Relaxed structures: amorphous Si54K30Na16 oxide

A learned potential made each cell by melting and quenching, and DFT then relaxed it at 0 K.

A cell of the glass, with its volume free (K13Na7O56Si23), relaxed in r2SCAN+rVV10:
99
Lattice="11.8321 0 0 0 11.8321 0 0 0 11.8321" pbc="T T T"
O 5.399 4.338 0.176
Na 3.78 1.679 0.268
O 9.296 4.962 0.365
K 7.029 6.723 0.4
Si 8.457 3.664 0.601
Na 7.232 0.724 0.731
Si 9.121 9.173 0.76
O 10.575 9.99 0.762
O 1.128 8.721 0.864
O 9.199 2.282 1.06
Si 1.061 0.73 1.428
O 8.053 10.195 1.531
O 5.564 1.994 1.584
Si 5.783 3.545 1.628
Si 0.092 9.692 1.625
O 7.346 4.03 1.816
O 9.362 7.911 1.821
O 11.499 1.457 1.852
O 2.314 1.465 2.028
O 2.758 5.848 2.045
K 3.439 8.818 2.138
O 0.887 11.029 2.062
K 0.969 3.938 2.334
Si 10.094 2.076 2.421
O 5.161 6.833 2.713
O 4.842 4.225 2.791
Si 4.02 5.641 2.943
Na 9.11 5.346 2.952
O 11.461 8.99 3.018
Si 7.686 9.969 3.109
O 9.316 0.853 3.207
O 6.488 8.896 3.237
O 10.324 3.357 3.32
Si 10.008 8.218 3.315
K 4.339 1.32 3.821
O 7.136 11.344 3.754
Si 6.189 7.41 3.886
O 9.027 9.43 3.857
O 7.416 6.482 4.182
O 10.294 6.979 4.227
Si 8.061 0.789 4.283
O 7.216 2.07 4.552
O 3.71 5.723 4.564
K 11.39 11.399 4.634
Na 0.57 7.744 4.697
O 2.676 8.223 5.004
O 5.271 7.724 5.228
K 6.111 4.188 5.315
Si 3.734 7.134 5.433
O 8.879 0.24 5.601
K 9.36 3.152 6.037
Na 8.742 7.167 5.965
O 11.735 9.272 6.208
O 3.008 0.122 6.483
O 8.979 9.462 6.561
Na 2.046 9.915 6.587
K 5.238 10.267 6.689
Si 8.753 11.092 6.907
O 3.534 6.62 6.968
Si 10.558 9.496 7.261
O 5.87 5.592 7.523
O 10.299 11.177 7.544
O 7.548 3.558 7.812
O 7.482 11.339 7.789
Si 3.149 0.691 7.95
O 3.339 2.325 8.016
O 8.435 6.153 7.961
K 0.993 7.33 7.957
Si 4.464 6.029 8.161
Si 7.315 5.068 8.252
O 3.031 9.093 8.4
O 10.571 8.663 8.592
O 4.526 0.095 8.664
Na 6.767 1.45 8.735
O 3.618 4.821 8.828
K 7.607 8.616 8.891
O 1.909 0.299 9.002
Si 3.655 3.241 9.334
O 4.68 7.174 9.305
Si 3.938 8.62 9.59
O 5.272 2.986 9.704
O 6.794 5.183 9.878
O 5.176 9.66 9.896
K 10.357 10.915 10.119
Si 4.928 11.283 10.13
K 10.096 6.582 10.197
O 0.804 7.291 10.469
O 1.153 10.063 10.48
Si 1.927 11.506 10.496
O 2.771 3.022 10.604
Si 6.229 3.876 10.653
O 6.126 0.19 10.787
O 3.143 8.416 11.042
O 3.484 11.391 11
Si 1.485 8.557 11.075
O 7.524 3.047 11.194
O 8.635 8.702 11.197
K 2.677 5.544 11.33
O 1.096 0.529 11.617

A cell of the glass, with its volume free (K13Na7O58Si24), relaxed in r2SCAN+rVV10:
102
Lattice="11.5439 0 0 0 11.5439 0 0 0 11.5439" pbc="T T T"
O 8.857 2.733 0.141
O 3.856 2.895 0.154
O 6.395 9.838 0.273
O 10.839 4.62 0.417
O 1.901 4.597 0.93
O 0.557 2.288 1.015
O 1.396 10.609 1.021
K 10.05 0.602 1.063
O 3.991 9.755 1.154
Si 0.472 3.834 1.274
O 5.914 1.826 1.497
Si 4.361 2.039 1.533
K 10.039 7.837 1.526
O 3.345 0.75 1.574
Si 2.807 10.746 1.721
K 2.747 7.213 1.803
K 7.279 4.121 2.073
Na 0.944 0.833 2.636
Na 6.089 9.467 2.687
O 3.882 3.014 2.765
O 0.232 4.26 2.827
O 0.473 6.986 3.145
O 2.537 10.502 3.357
O 9.73 5.618 3.635
Si 11.392 5.619 3.643
K 7.095 0.861 3.735
O 10.571 0.648 3.789
O 5.051 11.02 3.875
Na 0.395 9.026 4.319
Si 3.737 2.764 4.383
Si 3.607 11.244 4.417
O 3.035 1.244 4.524
O 7.446 9.675 4.496
O 7.355 5.764 4.569
K 0.581 2.618 4.834
Si 8.881 6.187 4.927
O 4.991 7.116 4.89
O 9.246 7.767 4.926
O 5.276 2.647 4.972
O 2.855 3.814 5.14
Si 10.155 0.189 5.245
O 0.253 5.232 5.184
Si 8.601 9.192 5.439
O 9.972 10.11 5.355
Si 6.123 6.278 5.604
Na 5.513 9.299 5.605
O 8.787 0.907 5.798
K 2.645 6.428 5.914
O 3.526 10.565 5.919
O 11.335 0.569 6.33
O 9.505 5.6 6.318
O 1.315 9.112 6.289
Si 5.689 3.27 6.448
O 5.6 4.911 6.366
O 7.293 2.895 6.59
Si 11.049 5.148 6.645
O 7.018 7.112 6.666
O 10.938 3.54 7.02
Si 2.388 10.019 6.976
Si 7.989 1.512 7.111
O 8.309 9.118 7.08
K 2.372 3.36 7.643
O 4.856 2.747 7.692
O 0.385 5.885 7.71
K 10.831 8.231 7.702
O 1.889 11.414 7.74
Si 0.284 0.216 7.851
O 7.061 0.487 7.857
O 5.654 8.627 7.938
Si 7.28 8.162 8.017
Na 4.877 0.483 8.249
O 9.187 1.9 8.196
O 3.176 9.234 8.176
Si 10.548 2.734 8.376
O 0.26 1.706 8.627
O 11.025 10.687 8.657
Na 8.841 10.81 8.692
O 3.976 6.74 8.847
Si 4.351 8.363 8.825
O 7.823 6.85 8.926
K 6.13 4.811 9.114
O 7.506 9.232 9.428
O 10.399 3.748 9.621
O 2.592 4.629 9.927
Na 0.252 5.763 9.939
Si 3.1 6.26 10.149
O 10.178 7.245 10.25
Si 8.682 6.758 10.325
O 4.552 8.65 10.4
O 4.529 11.328 10.479
O 1.941 7.19 10.617
K 0.326 9.242 10.632
K 2.03 0.958 10.672
K 6.952 1.098 10.76
O 8.515 5.186 10.816
Si 7.747 9.248 11.04
Si 9.603 3.964 11.066
Si 4.844 10.006 11.276
O 4.083 5.667 11.429
Si 3.129 4.302 11.48
O 7.85 7.638 11.474
O 8.999 10.099 11.5

A cell of the glass, with its volume free (K13Na7O56Si23), relaxed in r2SCAN+rVV10:
99
Lattice="11.4074 0 0 0 11.4074 0 0 0 11.4074" pbc="T T T"
Si 7.498 0.535 0.109
O 6.009 6.812 0.137
Na 1.065 7.635 0.09
O 10.557 4.262 0.175
Si 0.357 10.396 0.194
O 10.745 9.261 0.616
Si 0.541 4.931 0.78
Si 4.769 7.579 0.834
O 0.147 0.495 0.851
O 1.837 9.96 0.884
K 4.099 0.021 1.002
K 3.779 4.081 1.089
Na 9.449 7.406 1.062
O 5.359 8.95 1.471
O 7.129 0.122 1.632
O 1.264 3.852 1.814
O 11.37 6.117 1.786
K 8.619 3.343 1.908
O 4.183 6.607 1.992
O 7.88 8.456 2.325
Si 0.058 0.545 2.459
Si 1.827 9.63 2.525
O 1.433 8.062 2.632
Si 6.426 8.862 2.749
O 9.971 0.941 2.938
Na 9.705 9.551 2.891
Si 6.487 0.391 3.105
O 5.193 1.28 3.127
O 1.106 1.607 3.072
O 0.476 10.497 3.062
Si 0.338 6.957 3.161
Si 1.017 3.223 3.269
O 3.1 10.077 3.311
O 5.865 5.026 3.424
Si 4.942 6.307 3.459
O 5.766 7.716 3.742
O 6.306 10.243 3.666
O 10.94 3.668 3.766
O 10.444 7.59 3.775
O 7.659 1.133 3.999
O 1.197 5.99 4.166
Si 9.21 0.828 4.41
Na 5.91 2.994 4.399
O 2.166 3.43 4.393
K 8.117 6.501 4.383
O 3.799 6.275 4.606
K 3.246 0.785 4.858
O 9.506 10.838 5.077
Si 10.396 3.55 5.327
Si 2.321 6.366 5.312
O 9.717 2.045 5.375
K 4.187 8.978 5.517
K 0.221 9.292 5.542
O 9.378 4.663 5.762
Si 1.936 3.551 6.046
O 2.081 7.696 6.098
K 7.43 9.989 6.214
O 0.316 3.392 6.28
O 6.288 2.207 6.41
O 2.315 5.107 6.394
O 2.849 2.568 6.848
O 6.574 7.519 6.801
Na 10.384 0.316 7.109
Na 8.312 3.503 7.341
K 4.805 4.292 7.442
O 1.351 10.771 7.513
K 9.417 6.676 7.602
Si 6.723 1.421 7.714
O 8.271 1.034 7.883
O 5.798 0.021 7.996
O 10.959 8.881 8.164
Si 6.13 7.599 8.303
K 1.062 6.182 8.584
O 4.495 7.582 8.625
Si 0.839 9.721 8.593
O 6.303 2.492 8.92
K 2.731 1.108 8.953
O 6.61 9.062 8.964
O 9.371 4.226 9.164
O 6.835 6.364 9.153
O 2.031 8.616 9.184
Si 5.794 10.45 9.292
Si 3.575 8.532 9.602
O 4.239 10.029 9.585
Na 9.348 2.024 9.761
K 9.151 9.282 10.003
O 0.577 10.608 10.007
O 10.242 6.594 10.255
Si 9.653 5.127 10.443
Si 5.824 2.706 10.456
O 5.818 4.363 10.618
O 6.374 11.124 10.613
Si 6.737 5.693 10.65
O 4.406 2.136 10.814
O 8.959 0.285 11.048
O 1.601 5.428 11.141
O 3.647 7.918 11.115
O 8.183 5.354 11.296
O 7.072 2.147 11.392

A cell of the glass, with its volume free (K13Na7O58Si24), relaxed in r2SCAN+rVV10:
102
Lattice="11.8167 0 0 0 11.8167 0 0 0 11.8167" pbc="T T T"
Si 2.7 5.958 0.322
O 5.796 10.274 0.292
K 4.278 0.76 0.645
O 8.423 10.692 0.6
O 8.52 3.345 0.8
O 4.241 5.555 0.859
Si 4.643 9.357 0.98
O 1.516 11.236 0.987
Si 7.034 2.692 1.069
Si 5.609 6.425 1.11
O 9.85 5.646 1.266
O 7.204 1.071 1.354
O 1.899 6.717 1.438
O 11.072 3.3 1.47
O 5.261 7.953 1.487
Na 1.729 9.018 1.548
Si 9.658 4.139 1.67
Si 8.275 11.785 1.812
O 9.708 0.696 2.119
O 1.375 1.852 2.064
O 4.167 10.17 2.248
Si 1.441 0.197 2.346
Na 11.808 6.023 2.261
Na 3.148 3.971 2.403
O 6.419 5.828 2.364
O 6.428 3.231 2.499
Si 0.331 2.976 2.658
O 7.87 10.967 3.138
O 0.061 11.572 3.177
O 9.269 3.896 3.259
O 1.063 4.242 3.257
O 2.707 0.05 3.352
Si 6.114 4.565 3.388
Si 10.615 0.718 3.502
Si 3.387 10.359 3.732
O 11.267 2.169 3.808
O 2.287 9.202 3.836
K 8.289 8.373 3.941
O 4.661 4.5 3.99
K 2.562 6.463 4.494
Si 8.889 4.648 4.616
O 7.25 4.82 4.597
O 9.697 0.214 4.717
K 4.464 1.58 4.663
O 9.744 6.025 4.737
Si 8.047 11.584 4.695
O 7.107 1.019 4.943
O 4.387 10.629 4.922
K 0.192 9.874 5.288
K 0.147 3.898 5.738
O 7.934 10.371 5.704
O 9.224 3.798 5.996
O 10.021 8.329 6.004
Si 10.439 6.813 6.118
O 1.298 0.22 6.182
O 0.174 6.447 6.26
Na 5.967 11.139 6.286
Na 7.174 2.499 6.583
O 2.246 2.774 6.739
K 6.018 5.926 6.84
O 3.509 5.209 7.025
Si 1.53 1.33 7.24
K 3.182 10.218 7.25
O 9.489 6.059 7.31
K 9.49 0.186 7.471
Si 9.199 4.47 7.553
Si 3.048 3.868 7.686
K 8.139 8.861 7.757
O 0.141 1.837 7.951
Na 1.746 6.675 8.049
O 6.824 0.953 8.062
O 7.847 4.036 8.246
O 5.647 10.345 8.327
O 2.575 0.824 8.427
O 4.222 2.89 8.376
O 10.538 3.962 8.378
O 2.099 4.263 9.007
Si 6.117 11.692 8.993
Si 11.073 2.586 9.107
O 7.136 6.804 9.053
O 2.547 8.643 9.086
Si 3.686 1.622 9.294
O 9.929 1.652 9.638
O 4.835 0.646 9.809
Na 7.753 2.161 9.845
K 5.581 4.595 9.881
O 5.029 8.033 10.089
O 7.222 11.425 10.23
O 0.285 3.003 10.348
Si 6.545 7.549 10.292
Si 3.423 8.216 10.305
Si 1.812 3.534 10.443
O 2.895 2.3 10.575
K 9.115 5.622 10.588
O 2.903 6.699 10.72
O 7.517 8.804 10.77
Si 7.237 10.288 11.363
O 6.121 2.873 11.619
O 6.528 6.469 11.584
K 11.254 0.674 11.693
O 2.048 4.482 11.733
O 3.427 9.099 11.732

A cell of the glass, with its volume free (K13Na7O56Si23), relaxed in r2SCAN+rVV10:
99
Lattice="11.4042 0 0 0 11.4042 0 0 0 11.4042" pbc="T T T"
O 9.12 4.528 0.042
Si 9.051 2.921 0.263
K 2.454 3.026 0.32
Na 2.509 10.936 0.44
Si 8.022 5.684 0.558
Na 5.943 2.788 0.72
O 10.294 11.246 0.847
O 6.013 0.404 0.886
Si 10.872 9.717 1.128
O 8.783 6.912 1.303
Si 5.889 10.171 1.266
K 5.55 7.109 1.588
O 7.183 9.383 1.622
O 8.501 2.63 1.783
O 7.254 4.882 1.796
O 0.892 9.992 1.887
Na 0.342 1.65 2.139
O 2.563 1.261 2.184
O 0.41 3.938 2.189
K 1.945 7.705 2.235
O 4.592 9.899 2.241
O 4.501 3.073 2.289
O 9.922 9.025 2.277
O 10.974 6.494 2.514
Si 9.667 7.46 2.579
Si 8.108 3.88 2.809
Si 3.744 1.898 3.048
Si 11.091 4.939 3.192
K 8.657 11.366 3.168
O 9.453 4.523 3.38
K 2.886 4.919 3.382
Si 0.894 10.293 3.584
O 4.017 7.251 3.689
Si 4.083 10.528 3.674
O 0.042 0.213 3.843
O 4.664 0.638 3.752
O 2.517 10.428 3.846
O 7.12 3.37 3.963
O 8.928 7.297 4
O 0.461 8.993 4.378
O 3.193 2.621 4.488
O 0.371 5.081 4.624
O 6.501 7.784 4.573
Si 4.892 7.954 4.788
O 4.72 9.599 4.896
K 0.625 2.397 5.103
Si 7.975 7.769 5.209
O 8.538 1.089 5.53
Si 6.688 3.654 5.499
O 6.137 5.183 5.63
O 8.411 9.183 5.944
O 5.436 2.707 5.999
Si 3.762 2.963 5.97
K 1.219 7.242 5.972
O 3.658 4.651 6.147
K 10.542 10.701 6.117
O 4.583 7.243 6.278
K 6.424 11.269 6.297
O 7.987 3.548 6.467
Si 4.878 5.658 6.543
O 8.215 6.919 6.609
Si 8.843 2.091 6.713
K 10.249 5.134 6.722
O 2.966 2.204 7.093
O 10.343 2.385 7.132
Si 8.912 8.305 7.406
O 10.492 8.148 7.479
O 7.928 1.625 8.042
O 5.282 5.521 8.125
Na 0.816 2.307 8.401
O 8.104 8.811 8.66
Na 4.322 2.185 8.835
O 0.475 4.639 8.795
O 2.296 6.827 8.836
K 5.749 8.147 9.015
Na 7.442 4.509 9.055
K 0.794 9.364 9.119
O 3.155 4.332 9.183
Si 1.805 5.268 9.283
Si 7.938 1.1 9.54
Si 4.642 4.979 9.56
O 6.516 0.329 9.651
O 9.269 0.25 9.889
O 0.593 0.425 10.143
O 5.512 3.811 10.135
Si 2.841 7.063 10.439
O 3.987 0.792 10.47
O 4.351 6.35 10.452
O 7.927 2.359 10.615
O 7.231 6.246 10.735
Si 5.345 0.083 10.775
Si 10.591 0.605 10.818
K 10.783 6.399 10.756
O 1.877 5.766 10.925
Na 8.388 8.79 10.947
O 2.693 8.454 11.099
O 5.32 9.855 11.102
O 10.835 8.866 11.212
O 10.438 2.195 11.323

A cell of the glass, with its volume free (K13Na7O58Si24), relaxed in r2SCAN+rVV10:
102
Lattice="11.6228 0 0 0 11.6228 0 0 0 11.6228" pbc="T T T"
O 6.464 10.5 0.027
O 9.779 7.953 0.188
K 5.768 1.572 0.376
O 2.109 6.893 0.428
O 1.016 4.393 0.542
Si 8.248 7.633 0.64
Na 3.73 8.474 0.792
K 2.737 2.126 1.323
O 4.861 6.157 1.367
O 8.144 6.211 1.375
Na 0.391 7.881 1.396
O 11.477 2.211 1.47
K 8.801 2.081 1.576
O 7.775 8.846 1.612
Si 6.799 10.186 1.606
Si 0.239 3.713 1.796
O 10.591 4.67 2.206
O 5.343 9.685 2.184
O 7.412 11.425 2.358
Si 7.746 5.474 2.808
O 7.483 3.929 2.868
Si 4.907 6.289 2.969
O 1.272 3.762 3.112
O 11.359 7.067 3.273
O 4.182 7.709 3.302
O 6.475 6.359 3.396
O 3.32 0.927 3.489
Si 10.56 5.736 3.475
K 0.658 0.559 3.734
Si 4.951 9.137 3.697
O 4.187 5.108 3.792
O 8.971 5.969 3.817
K 9.276 8.786 3.889
Na 1.777 7.804 4.249
K 5.386 2.675 4.28
O 3.697 9.993 4.286
Si 3.691 0.006 4.732
Si 1.023 4.205 4.657
O 6.206 9.029 4.661
O 0.436 9.534 4.691
Na 6.988 11.259 4.661
O 11.138 4.842 4.752
O 2.018 5.396 5.149
Si 3.681 5.249 5.417
O 5.05 0.292 5.51
K 8.855 3.511 5.467
O 1.082 2.93 5.635
Na 6.506 6.946 5.625
O 2.43 11.621 5.837
O 9.942 10.582 5.853
O 8.14 0.954 6.025
O 10.745 1.409 6.14
O 4.237 6.599 6.072
Si 11.353 9.728 6.067
O 4.017 3.909 6.19
Si 9.516 0.401 6.532
O 7.465 5.168 6.778
O 10.839 8.295 6.773
Si 0.197 2.382 6.92
K 4.581 9.29 6.922
O 0.581 10.448 7.27
Si 1.8 11.538 7.306
K 0.565 5.854 7.472
K 6.049 1.428 7.607
Na 5.245 5.038 7.661
O 1.201 1.368 7.75
O 11.195 3.499 7.816
Si 7.896 5.804 8.144
O 9.342 6.604 8.095
Si 9.939 8.098 8.108
O 9.591 0.136 8.177
O 8.757 9.211 8.175
O 6.701 6.946 8.445
O 2.846 11.05 8.428
K 3.013 3.143 8.969
Si 8.801 10.624 9.003
O 5.75 3.444 9.147
O 7.283 11.088 9.22
O 10.876 8.283 9.43
O 7.973 4.901 9.492
O 5.662 9.057 9.517
O 4.913 0.01 9.824
O 1.438 5.539 9.813
Si 6.18 7.557 9.845
Si 6.039 10.531 10.106
Si 3.265 11.283 10.053
Si 6.948 3.735 10.161
K 10.476 4.246 10.195
Na 1.721 8.321 10.245
O 4.962 6.667 10.439
O 9.512 10.307 10.433
O 2.617 0.986 10.639
O 7.844 2.588 10.792
O 3.206 9.89 10.799
K 0.049 0.623 10.853
O 7.376 7.655 10.907
Si 10.533 9.074 10.856
O 3.458 4.662 11.347
Si 1.954 5.484 11.315
O 6.156 4.488 11.466
Si 4.867 5.434 11.538
O 0.206 9.591 11.551
